Relaxed structures from a DFT study of interstitial Ru in Al2O3 (R-3c)

They can include metastable forms and reference structures, such as a clean host or a free molecule. Learned potentials proposed many of the starting structures, and made any amorphous part.

A periodic cell (Al76O114Ru, charge +3, net moment 1 μB), relaxed in HSE06:
191
Lattice="4.7529 10.9763 -4.3267 7.1293 -9.6043 -4.3267 -11.8822 -1.372 -4.3267" pbc="T T T"
O -0.724 -1.494 -11.908
O 1.662 0.102 -11.9
O -0.934 1.357 -11.87
Al 0.008 -0.029 -11.073
Al 0.003 -2.754 -10.572
Al -2.396 1.346 -10.573
Al 2.407 1.366 -10.575
O -1.461 -0.035 -9.757
O 0.733 1.232 -9.785
O -1.67 2.862 -9.779
O 3.129 2.867 -9.752
O 0.931 4.127 -9.773
O -1.674 5.394 -9.752
O -1.635 -5.361 -9.723
O -3.828 -4.119 -9.741
O 0.924 -4.115 -9.728
O -1.647 -2.858 -9.736
O 3.115 -2.864 -9.721
O -4.035 -1.264 -9.742
O 0.738 -1.274 -9.734
O 5.487 -1.264 -9.736
O 3.305 -0.001 -9.728
O -4.031 1.252 -9.728
O 5.486 1.256 -9.742
O -3.848 4.111 -9.736
Al -0.002 2.728 -9.107
Al -4.75 -5.461 -8.87
Al 0.008 -5.483 -8.883
Al -2.39 -1.386 -8.905
Al 2.391 -1.374 -8.898
Al 7.133 -1.343 -8.897
Al -4.763 2.731 -8.898
Al 4.768 2.74 -8.904
Al -2.382 6.877 -8.903
Al -0.001 -0.058 -8.456
Al -2.426 4.143 -8.462
Al 2.422 4.146 -8.456
Al -2.371 -4.11 -8.403
Al 2.35 -4.101 -8.407
Al -4.77 -0.01 -8.425
Al 4.766 -0.009 -8.425
Al 9.51 -0.007 -8.409
Al -4.75 8.222 -8.406
Al -4.754 -8.233 -8.221
O -0.841 1.418 -7.735
O 1.548 2.678 -7.729
O -0.725 4.132 -7.712
O -0.914 -9.603 -7.578
O -0.722 -6.742 -7.579
O -3.299 -5.475 -7.568
O 1.46 -5.482 -7.568
O -5.487 -4.223 -7.576
O -0.725 -4.227 -7.564
O 4.053 -4.235 -7.568
O -3.109 -2.637 -7.57
O 1.649 -2.625 -7.567
O 6.398 -2.628 -7.566
O -5.684 -1.374 -7.578
O -0.929 -1.379 -7.565
O 3.827 -1.366 -7.568
O 8.585 -1.381 -7.581
O -3.13 -0.141 -7.578
O 1.628 -0.096 -7.556
O 6.405 -0.118 -7.578
O -5.474 1.484 -7.569
O 4.056 1.477 -7.577
O 8.773 1.476 -7.579
O 6.21 2.743 -7.57
O -3.274 2.755 -7.557
O -5.474 4 -7.567
O 4.029 4.002 -7.564
O 8.763 3.997 -7.571
O -7.854 5.592 -7.567
O -3.104 5.606 -7.565
O 1.643 5.575 -7.552
O -5.674 6.856 -7.565
O -0.933 6.896 -7.575
O -3.106 8.125 -7.57
O -3.087 -8.348 -7.542
O -5.488 -6.732 -7.542
Al -2.437 1.319 -6.782
Al 2.452 1.342 -6.771
Al -0.015 5.579 -6.761
Al -7.158 -6.856 -6.748
Al 2.358 -6.859 -6.721
Al -2.359 -6.841 -6.744
Al -0.006 -2.752 -6.73
Al -4.759 -2.737 -6.738
Al 4.755 -2.731 -6.719
Al 9.516 -2.728 -6.718
Al -7.12 1.364 -6.72
Al 7.123 1.364 -6.738
Al -4.755 5.495 -6.73
Al 4.76 5.488 -6.73
Al -2.367 9.605 -6.738
Ru -0.005 2.757 -6.577
Al -2.385 -1.387 -6.258
Al 2.376 -1.393 -6.256
Al 4.767 2.746 -6.257
Al -4.769 2.753 -6.256
Al -2.387 6.874 -6.256
Al 2.394 6.873 -6.255
Al 2.372 -9.599 -6.25
Al -4.766 -5.462 -6.244
Al 0.005 -5.482 -6.245
Al 4.698 -5.485 -6.2
Al -7.132 -1.377 -6.249
Al 7.134 -1.372 -6.248
Al -9.477 2.79 -6.2
Al 7.12 6.863 -6.246
O 3.103 -8.115 -5.417
O 0.92 -6.858 -5.409
O -1.648 -5.585 -5.406
O 3.082 -5.596 -5.4
O -8.78 -4.005 -5.41
O -4.031 -3.998 -5.4
O 0.722 -4.004 -5.402
O 5.496 -4.025 -5.423
O 3.301 -2.753 -5.413
O -6.209 -2.736 -5.415
O -1.456 -2.731 -5.394
O -8.784 -1.486 -5.418
O -4.026 -1.475 -5.41
O 0.733 -1.504 -5.41
O 5.479 -1.494 -5.412
O -6.412 0.117 -5.413
O -1.651 0.147 -5.409
O 3.085 0.113 -5.409
O -8.612 1.368 -5.424
O -3.824 1.384 -5.412
O 5.663 1.368 -5.41
O -6.412 2.633 -5.413
O 3.069 2.614 -5.409
O -4.043 4.231 -5.409
O 5.467 4.222 -5.395
O -1.425 5.474 -5.404
O 3.313 5.507 -5.408
O 0.736 6.743 -5.407
O 5.482 6.746 -5.402
O 3.11 8.355 -5.413
O 0.929 9.612 -5.413
O 5.649 -6.829 -5.331
O 7.895 -5.596 -5.33
O 0.846 1.364 -5.33
O -1.622 2.693 -5.326
O 0.777 4.193 -5.312
Al -2.384 -4.101 -4.57
Al 2.365 -4.112 -4.558
Al -0.024 -0.109 -4.567
Al -4.778 -0.008 -4.573
Al 4.771 -0.017 -4.571
Al -2.459 4.191 -4.562
Al 2.484 4.155 -4.565
Al 4.754 8.222 -4.557
Al 4.725 -8.243 -4.545
Al -9.484 -0.018 -4.546
Al 0.007 2.755 -4.321
Al 2.365 -6.858 -4.078
Al -0.002 -2.774 -4.081
Al -4.754 -2.725 -4.098
Al 4.743 -2.744 -4.082
Al 2.433 1.304 -4.069
Al -7.126 1.379 -4.082
Al -2.466 1.357 -4.074
Al 4.78 5.504 -4.08
Al 0.036 5.575 -4.069
O 3.821 -4.115 -3.254
O -5.478 -1.251 -3.251
O 4.014 -1.255 -3.256
O -5.472 1.267 -3.256
O -0.724 1.413 -3.264
O 1.519 2.784 -3.257
O -0.793 4.041 -3.258
O 1.644 -5.374 -3.238
O -0.929 -4.119 -3.24
O -3.108 -2.86 -3.241
O 1.639 -2.854 -3.242
O -0.736 -1.231 -3.243
O -3.3 -0.004 -3.242
O 1.427 -0.002 -3.235
O 4.03 1.262 -3.241
O -3.093 2.88 -3.235
O 3.811 4.096 -3.243
O 1.667 5.358 -3.228
Al -2.39 -1.375 -2.393
Al 2.384 -1.388 -2.395
Al -0.002 2.743 -2.021
Al 0.023 -0.048 -1.876
O 0.928 -1.392 -1.074
O -1.639 -0.086 -1.098
O 0.711 1.447 -1.005

A periodic cell (Al76O114Ru, charge +2), relaxed in HSE06:
191
Lattice="4.7529 10.9763 -4.3267 7.1293 -9.6043 -4.3267 -11.8822 -1.372 -4.3267" pbc="T T T"
O -0.731 -1.488 -11.898
O 1.645 0.098 -11.897
O -0.94 1.355 -11.897
Al -0.012 -0.009 -11.051
Al 0.011 -2.735 -10.582
Al 2.382 1.327 -10.552
Al -2.384 1.375 -10.577
O -1.579 -5.351 -9.763
O -3.813 -4.117 -9.738
O 0.939 -4.099 -9.736
O 3.109 -2.855 -9.73
O -1.646 -2.841 -9.736
O -4.023 -1.259 -9.738
O 0.73 -1.256 -9.736
O 5.48 -1.261 -9.735
O -1.452 0.009 -9.737
O 3.302 -0.013 -9.73
O -4.025 1.26 -9.739
O 0.731 1.268 -9.737
O 5.476 1.26 -9.743
O 3.091 2.826 -9.677
O -1.648 2.859 -9.742
O -3.833 4.116 -9.735
O 0.901 4.142 -9.677
O -1.663 5.379 -9.73
Al 0.094 -5.46 -8.896
Al -4.825 -5.42 -8.896
Al 2.376 -1.378 -8.887
Al 7.126 -1.365 -8.898
Al -2.378 -1.339 -8.898
Al -4.746 2.743 -8.898
Al -0.022 2.732 -8.877
Al 4.773 2.731 -8.877
Al -2.382 6.863 -8.887
Ru -2.377 -6.86 -8.653
Al -4.848 -8.26 -8.411
Al 2.404 -4.099 -8.409
Al -2.354 -4.02 -8.411
Al -4.748 -0.002 -8.42
Al 0.004 -0.005 -8.41
Al 4.755 -0.007 -8.408
Al 9.505 0.006 -8.42
Al -2.384 4.118 -8.408
Al -4.753 8.199 -8.409
Al 2.376 4.116 -8.245
O -0.941 -9.603 -7.569
O -5.47 -6.732 -7.569
O 1.469 -5.484 -7.57
O -5.492 -4.217 -7.57
O -0.72 -4.245 -7.569
O 4.034 -4.227 -7.569
O -3.11 -2.607 -7.57
O 1.651 -2.634 -7.569
O 6.405 -2.631 -7.564
O -5.677 -1.367 -7.571
O -0.921 -1.375 -7.576
O 3.831 -1.373 -7.567
O 8.579 -1.359 -7.576
O -3.103 -0.106 -7.577
O 1.65 -0.116 -7.574
O 6.401 -0.111 -7.572
O -5.467 1.482 -7.577
O -0.729 1.479 -7.573
O 4.033 1.48 -7.571
O 8.772 1.483 -7.577
O -3.297 2.744 -7.572
O 6.212 2.746 -7.573
O -5.482 4.001 -7.564
O -0.736 3.999 -7.571
O 8.78 4.007 -7.576
O -7.861 5.592 -7.57
O -3.105 5.601 -7.567
O -5.679 6.852 -7.569
O -0.926 6.861 -7.574
O -3.107 8.119 -7.569
O -3.175 -8.369 -7.543
O -0.671 -6.797 -7.543
O -3.285 -5.414 -7.544
O 1.448 2.733 -7.545
O 4.038 4.004 -7.545
O 1.642 5.612 -7.545
Al 9.498 -2.699 -6.754
Al -7.087 1.355 -6.754
Al -7.142 -6.859 -6.725
Al 2.389 -6.866 -6.724
Al -4.755 -2.73 -6.724
Al 0.006 -2.733 -6.725
Al 4.751 -2.737 -6.73
Al 2.384 1.349 -6.733
Al -2.38 1.37 -6.734
Al 7.132 1.37 -6.734
Al -4.747 5.486 -6.73
Al -0.025 5.493 -6.734
Al 4.768 5.507 -6.733
Al -2.372 9.593 -6.725
Al -2.377 -6.86 -6.387
Al 2.377 -9.611 -6.251
Al 4.739 -5.482 -6.256
Al -7.128 -1.386 -6.256
Al -2.371 -1.367 -6.251
Al 7.123 -1.361 -6.255
Al -4.741 2.743 -6.255
Al -4.796 -5.471 -6.226
Al 0.035 -5.46 -6.226
Al 2.376 -1.376 -6.246
Al -0.016 2.725 -6.247
Al 4.776 2.74 -6.246
Al -2.381 6.862 -6.246
Al 2.368 6.883 -6.247
Al 7.132 6.863 -6.246
O 3.094 -8.121 -5.411
O 0.912 -6.861 -5.41
O 5.659 -6.864 -5.41
O -1.618 -5.596 -5.351
O 3.098 -5.6 -5.409
O 7.799 -5.551 -5.437
O -8.781 -4.01 -5.403
O -4.021 -4.011 -5.41
O 0.736 -3.994 -5.403
O 5.456 -3.997 -5.41
O -6.206 -2.748 -5.409
O -1.453 -2.747 -5.416
O 3.293 -2.739 -5.403
O -8.773 -1.509 -5.41
O -4.02 -1.491 -5.411
O 0.728 -1.483 -5.408
O 5.483 -1.484 -5.404
O -6.392 0.102 -5.41
O -1.65 0.112 -5.413
O 3.107 0.109 -5.407
O -8.599 1.298 -5.437
O -3.832 1.369 -5.411
O 0.922 1.363 -5.409
O 5.678 1.372 -5.406
O -6.413 2.616 -5.411
O -1.652 2.629 -5.406
O 3.11 2.621 -5.435
O -4.028 4.225 -5.404
O 0.714 4.228 -5.435
O 5.488 4.234 -5.409
O -1.46 5.487 -5.407
O 3.304 5.5 -5.435
O 0.718 6.752 -5.409
O 5.481 6.753 -5.407
O 3.102 8.348 -5.406
O 0.921 9.605 -5.413
Al 2.376 4.116 -4.735
Al 4.724 -8.249 -4.571
Al -2.376 -4.091 -4.551
Al 2.381 -4.112 -4.56
Al -9.529 -0.096 -4.569
Al -4.724 -0.016 -4.571
Al -0.005 -0.005 -4.572
Al 4.759 0.001 -4.57
Al -2.38 4.11 -4.57
Al 4.748 8.238 -4.57
Al 2.378 -6.854 -4.083
Al -4.76 -2.745 -4.084
Al 0.004 -2.738 -4.082
Al 4.723 -2.728 -4.082
Al -7.058 1.304 -4.084
Al 2.375 1.348 -4.103
Al -2.382 1.369 -4.093
Al -0.021 5.501 -4.103
Al 4.774 5.5 -4.103
O -3.295 -0.004 -3.25
O 1.616 2.852 -3.303
O 3.85 4.091 -3.303
O 1.661 5.406 -3.303
O 1.651 -5.373 -3.247
O -0.923 -4.107 -3.244
O 3.831 -4.113 -3.242
O -3.108 -2.853 -3.246
O 1.649 -2.855 -3.24
O -5.485 -1.259 -3.25
O -0.729 -1.261 -3.245
O 4.019 -1.252 -3.243
O 1.452 0.003 -3.238
O -0.737 1.25 -3.25
O -5.457 1.253 -3.244
O 4.02 1.267 -3.243
O -3.099 2.856 -3.244
O -0.913 4.117 -3.243
Al -2.377 -1.368 -2.407
Al 2.37 -1.377 -2.403
Al -0.037 2.716 -2.428
Al 2.376 4.116 -2.266
Al -0.008 -0.01 -1.928
O 0.92 -1.369 -1.077
O -1.652 -0.11 -1.084
O 0.719 1.501 -1.084

A periodic cell (Al76O114Ru, charge +1, net moment 1 μB), relaxed in HSE06:
191
Lattice="4.7529 10.9763 -4.3267 7.1293 -9.6043 -4.3267 -11.8822 -1.372 -4.3267" pbc="T T T"
O -0.732 -1.482 -11.91
O 1.651 0.119 -11.908
O -0.917 1.365 -11.901
Al 0 0.008 -11.068
Al -0.023 -2.724 -10.598
Al -2.378 1.364 -10.566
Al 2.371 1.385 -10.587
O 0.895 -4.132 -9.796
O 3.09 -2.812 -9.806
O 0.715 -1.228 -9.781
O 3.299 0.02 -9.75
O -1.659 -5.378 -9.74
O -3.83 -4.118 -9.734
O -1.649 -2.851 -9.731
O -4.022 -1.258 -9.73
O 5.477 -1.262 -9.731
O -1.461 0.006 -9.733
O -4.029 1.253 -9.726
O 0.724 1.274 -9.742
O 5.478 1.254 -9.733
O -1.646 2.853 -9.724
O 3.101 2.86 -9.737
O -3.826 4.105 -9.704
O 0.914 4.117 -9.739
O -1.642 5.372 -9.732
Al -4.745 -5.493 -8.891
Al -0.033 -5.504 -8.905
Al -2.38 -1.363 -8.891
Al 7.13 -1.379 -8.892
Al 2.357 -1.306 -8.933
Al -4.761 2.723 -8.889
Al 0.005 2.75 -8.892
Al 4.746 2.736 -8.89
Al -2.356 6.865 -8.898
Al 2.352 -4.056 -8.721
Al -4.75 -8.242 -8.417
Al -2.386 -4.111 -8.417
Al -4.759 -0.002 -8.406
Al -0.013 0.023 -8.424
Al 4.758 0.007 -8.417
Al 9.5 -0.006 -8.416
Al -2.363 4.102 -8.405
Al 2.374 4.123 -8.415
Al -4.747 8.253 -8.418
O 1.511 -2.471 -7.722
O -0.923 -9.603 -7.578
O -3.109 -8.347 -7.577
O -5.482 -6.753 -7.576
O -0.755 -6.762 -7.573
O 1.427 -5.597 -7.594
O -3.301 -5.487 -7.574
O -5.472 -4.227 -7.567
O -0.723 -4.236 -7.583
O 4.121 -4.191 -7.61
O -3.107 -2.629 -7.572
O 6.425 -2.628 -7.572
O -5.676 -1.373 -7.569
O 3.815 -1.364 -7.587
O 8.591 -1.374 -7.568
O -0.953 -1.338 -7.578
O -3.12 -0.103 -7.562
O 6.403 -0.116 -7.57
O 1.646 -0.046 -7.586
O -5.486 1.484 -7.566
O -0.733 1.495 -7.57
O 4.027 1.489 -7.574
O 8.78 1.47 -7.565
O -3.303 2.744 -7.562
O 6.205 2.724 -7.557
O 1.451 2.764 -7.572
O -5.489 3.996 -7.593
O -0.728 4.008 -7.565
O 4.027 4.006 -7.577
O -7.865 5.604 -7.576
O -3.094 5.602 -7.595
O 1.648 5.603 -7.572
O -5.682 6.871 -7.603
O -0.917 6.86 -7.572
O -3.097 8.125 -7.579
O 8.79 3.972 -7.526
Al -4.754 5.491 -6.874
Al -0.065 -2.708 -6.761
Al -7.107 -6.881 -6.709
Al -2.405 -6.869 -6.733
Al 2.396 -6.941 -6.699
Al -4.751 -2.741 -6.727
Al 4.806 -2.687 -6.732
Al 9.504 -2.749 -6.733
Al -7.137 1.369 -6.73
Al -2.379 1.375 -6.727
Al 2.378 1.413 -6.735
Al 7.133 1.359 -6.721
Al 0.005 5.487 -6.728
Al 4.733 5.477 -6.716
Al -2.381 9.609 -6.736
Ru 2.376 -4.116 -6.49
Al -7.124 -1.369 -6.25
Al 2.356 -1.291 -6.281
Al -9.509 2.741 -6.254
Al -4.758 2.734 -6.252
Al -2.358 6.871 -6.265
Al 2.37 6.861 -6.252
Al 2.374 -9.646 -6.246
Al -4.752 -5.484 -6.248
Al -0.054 -5.546 -6.249
Al 4.816 -5.525 -6.22
Al -2.4 -1.353 -6.248
Al 7.156 -1.364 -6.247
Al -0.004 2.747 -6.249
Al 4.756 2.739 -6.245
Al 7.129 6.857 -6.107
O 3.105 -8.186 -5.395
O 0.936 -6.868 -5.394
O 5.705 -6.894 -5.403
O -1.674 -5.605 -5.409
O 7.858 -5.604 -5.409
O -8.772 -3.997 -5.388
O -4.028 -4.001 -5.408
O 0.63 -4.042 -5.371
O 5.475 -3.996 -5.398
O -6.206 -2.744 -5.412
O -1.475 -2.73 -5.416
O 3.325 -2.635 -5.387
O -8.774 -1.484 -5.415
O -4.034 -1.48 -5.405
O 0.724 -1.494 -5.421
O 5.507 -1.47 -5.407
O -6.402 0.113 -5.407
O -1.653 0.118 -5.407
O 3.108 0.138 -5.415
O -8.584 1.373 -5.412
O -3.836 1.38 -5.395
O 0.919 1.378 -5.409
O 5.674 1.371 -5.403
O -6.405 2.634 -5.409
O -1.651 2.632 -5.404
O 3.104 2.643 -5.413
O -4.015 4.245 -5.445
O 0.724 4.228 -5.406
O 5.472 4.223 -5.401
O -1.459 5.489 -5.41
O 3.292 5.488 -5.409
O 0.727 6.745 -5.409
O 5.469 6.746 -5.386
O 3.103 8.34 -5.416
O 0.924 9.584 -5.409
O 3.24 -5.763 -5.259
Al 4.764 -8.256 -4.557
Al -2.384 -4.112 -4.567
Al -9.502 0.001 -4.574
Al -4.756 0 -4.562
Al -0.002 0.005 -4.572
Al 4.754 0.008 -4.566
Al -2.359 4.106 -4.567
Al 2.371 4.115 -4.568
Al 4.738 8.246 -4.575
Al 2.399 -4.177 -4.259
Al -4.749 -2.743 -4.086
Al -0.019 -2.734 -4.088
Al 4.785 -2.729 -4.076
Al -7.131 1.364 -4.088
Al -2.376 1.367 -4.082
Al 2.378 1.372 -4.092
Al 0.007 5.483 -4.087
Al 4.731 5.483 -4.083
Al 2.395 -6.927 -4.048
O -0.727 -1.261 -3.25
O 1.458 -0.009 -3.259
O 1.662 -5.421 -3.175
O -0.919 -4.118 -3.244
O 3.857 -4.1 -3.185
O -3.102 -2.856 -3.248
O 1.637 -2.874 -3.209
O -5.482 -1.271 -3.241
O 4.027 -1.263 -3.245
O -3.297 -0.006 -3.246
O -5.486 1.234 -3.239
O -0.725 1.254 -3.247
O 4.024 1.259 -3.247
O -3.102 2.865 -3.233
O 1.656 2.852 -3.249
O -0.903 4.101 -3.238
O 3.828 4.116 -3.242
O 1.65 5.373 -3.246
Al -2.374 -1.375 -2.405
Al 2.38 -1.362 -2.402
Al 0.022 2.725 -2.406
Al 0.001 -0.003 -1.927
O 0.925 -1.372 -1.092
O -1.645 -0.124 -1.084
O 0.742 1.474 -1.092

A periodic cell (Al76O114Ru, charge +3, net moment 1 μB), relaxed in DD-r2SCAN (32.2% exact exchange):
191
Lattice="4.7188 10.8976 -4.2966 7.0782 -9.5354 -4.2966 -11.797 -1.3622 -4.2966" pbc="T T T"
O -0.719 -1.483 -11.827
O 1.649 0.101 -11.818
O -0.926 1.348 -11.788
Al 0.008 -0.028 -10.997
Al 0.003 -2.734 -10.501
Al -2.379 1.336 -10.502
Al 2.389 1.356 -10.503
O -1.623 -5.324 -9.657
O -3.802 -4.09 -9.674
O 0.917 -4.085 -9.662
O -1.635 -2.837 -9.669
O 3.093 -2.843 -9.655
O -4.006 -1.256 -9.675
O 0.733 -1.265 -9.667
O 5.449 -1.257 -9.669
O -1.452 -0.035 -9.692
O 3.281 -0.001 -9.661
O -4.001 1.244 -9.661
O 0.728 1.224 -9.718
O 5.448 1.248 -9.675
O -1.658 2.842 -9.713
O 3.108 2.846 -9.686
O -3.821 4.082 -9.669
O 0.925 4.097 -9.707
O -1.662 5.357 -9.686
Al -0.002 2.709 -9.044
Al -4.716 -5.422 -8.808
Al 0.008 -5.443 -8.822
Al -2.373 -1.376 -8.843
Al 2.373 -1.364 -8.836
Al 7.082 -1.334 -8.835
Al -4.729 2.712 -8.836
Al 4.734 2.72 -8.843
Al -2.364 6.828 -8.842
Al 2.334 -4.071 -8.35
Al -0.002 -0.057 -8.4
Al -4.736 -0.01 -8.369
Al 4.733 -0.009 -8.369
Al 9.441 -0.007 -8.352
Al -2.408 4.114 -8.405
Al 2.405 4.115 -8.4
Al -2.353 -4.081 -8.347
Al -4.716 8.163 -8.349
Al -4.719 -8.174 -8.168
O -0.836 1.407 -7.684
O 1.539 2.658 -7.676
O -0.72 4.104 -7.662
O -0.906 -9.535 -7.526
O -3.065 -8.287 -7.491
O -5.449 -6.685 -7.491
O -0.717 -6.694 -7.527
O -3.274 -5.435 -7.517
O 1.451 -5.443 -7.516
O -5.448 -4.191 -7.525
O -0.72 -4.196 -7.512
O 4.023 -4.204 -7.517
O -3.086 -2.619 -7.518
O 1.636 -2.607 -7.515
O 6.352 -2.61 -7.515
O -5.643 -1.364 -7.526
O -0.921 -1.369 -7.513
O 3.8 -1.356 -7.516
O 8.524 -1.372 -7.529
O -3.108 -0.14 -7.527
O 1.615 -0.094 -7.503
O 6.359 -0.116 -7.526
O -5.435 1.473 -7.517
O 4.028 1.466 -7.526
O 8.71 1.465 -7.527
O -3.248 2.736 -7.505
O 6.167 2.724 -7.519
O -5.434 3.972 -7.515
O 4 3.974 -7.512
O 8.7 3.969 -7.52
O 1.631 5.533 -7.5
O -7.798 5.551 -7.515
O -3.082 5.565 -7.513
O -5.632 6.806 -7.514
O -0.926 6.848 -7.523
O -3.085 8.067 -7.519
Al -7.106 -6.806 -6.701
Al -2.342 -6.792 -6.698
Al 2.342 -6.81 -6.674
Al -4.725 -2.717 -6.691
Al -0.006 -2.732 -6.684
Al 4.72 -2.711 -6.673
Al 9.448 -2.708 -6.671
Al -2.421 1.307 -6.737
Al 2.437 1.331 -6.725
Al -7.068 1.355 -6.673
Al 7.072 1.354 -6.691
Al 4.726 5.449 -6.683
Al -4.721 5.456 -6.684
Al -0.015 5.541 -6.717
Al -2.35 9.536 -6.691
Ru -0.005 2.737 -6.531
Al 2.356 -9.531 -6.208
Al -4.731 -5.423 -6.203
Al 0.005 -5.443 -6.204
Al 4.666 -5.445 -6.159
Al -7.08 -1.366 -6.207
Al -2.367 -1.377 -6.216
Al 2.359 -1.382 -6.214
Al 7.082 -1.362 -6.206
Al -4.735 2.733 -6.214
Al 4.733 2.727 -6.215
Al -9.409 2.768 -6.158
Al -2.37 6.825 -6.215
Al 2.377 6.823 -6.213
Al 7.069 6.814 -6.205
O 3.082 -8.057 -5.381
O 0.913 -6.809 -5.372
O 3.061 -5.555 -5.363
O -1.636 -5.545 -5.37
O -8.717 -3.977 -5.373
O -4.002 -3.97 -5.363
O 0.718 -3.976 -5.365
O 5.457 -3.996 -5.385
O -6.165 -2.716 -5.378
O -1.446 -2.712 -5.358
O 3.277 -2.733 -5.376
O -8.72 -1.474 -5.381
O -3.996 -1.463 -5.373
O 0.728 -1.492 -5.373
O 5.44 -1.482 -5.376
O -6.365 0.115 -5.376
O -1.636 0.146 -5.374
O 3.064 0.112 -5.372
O -8.55 1.358 -5.386
O -3.796 1.374 -5.375
O 5.621 1.358 -5.374
O -6.365 2.614 -5.376
O 3.047 2.597 -5.372
O -4.013 4.2 -5.372
O 5.429 4.191 -5.358
O -1.415 5.432 -5.369
O 3.288 5.467 -5.371
O 0.73 6.695 -5.37
O 5.443 6.698 -5.365
O 3.088 8.294 -5.377
O 0.922 9.542 -5.376
O 5.609 -6.78 -5.294
O 7.838 -5.556 -5.293
O 0.84 1.357 -5.287
O -1.608 2.673 -5.282
O 0.77 4.161 -5.269
Al 4.692 -8.184 -4.513
Al -2.367 -4.072 -4.538
Al 2.349 -4.082 -4.526
Al -0.022 -0.108 -4.534
Al -9.416 -0.018 -4.513
Al -4.743 -0.008 -4.541
Al 4.736 -0.017 -4.54
Al 2.466 4.127 -4.532
Al -2.442 4.16 -4.529
Al 4.72 8.163 -4.526
Al 0.007 2.735 -4.287
Al 2.348 -6.808 -4.052
Al -0.002 -2.753 -4.054
Al -4.719 -2.705 -4.072
Al 4.71 -2.724 -4.055
Al -7.074 1.369 -4.055
Al 4.746 5.464 -4.053
Al -2.447 1.347 -4.047
Al 2.416 1.295 -4.042
Al 0.035 5.535 -4.042
O 1.632 -5.336 -3.217
O -0.922 -4.09 -3.219
O 3.794 -4.085 -3.232
O -3.086 -2.84 -3.22
O 1.627 -2.832 -3.22
O -5.439 -1.243 -3.229
O -0.731 -1.223 -3.222
O 3.985 -1.247 -3.235
O -3.274 -0.004 -3.221
O 1.419 -0.001 -3.213
O -5.433 1.258 -3.235
O 4.001 1.254 -3.22
O -0.717 1.403 -3.238
O 1.508 2.765 -3.232
O -3.071 2.858 -3.212
O -0.788 4.011 -3.232
O 3.785 4.066 -3.221
O 1.654 5.32 -3.205
Al -2.372 -1.365 -2.377
Al 2.366 -1.377 -2.378
Al -0.002 2.723 -2.007
Al 0.022 -0.046 -1.864
O 0.92 -1.382 -1.067
O -1.628 -0.085 -1.091
O 0.706 1.437 -0.997
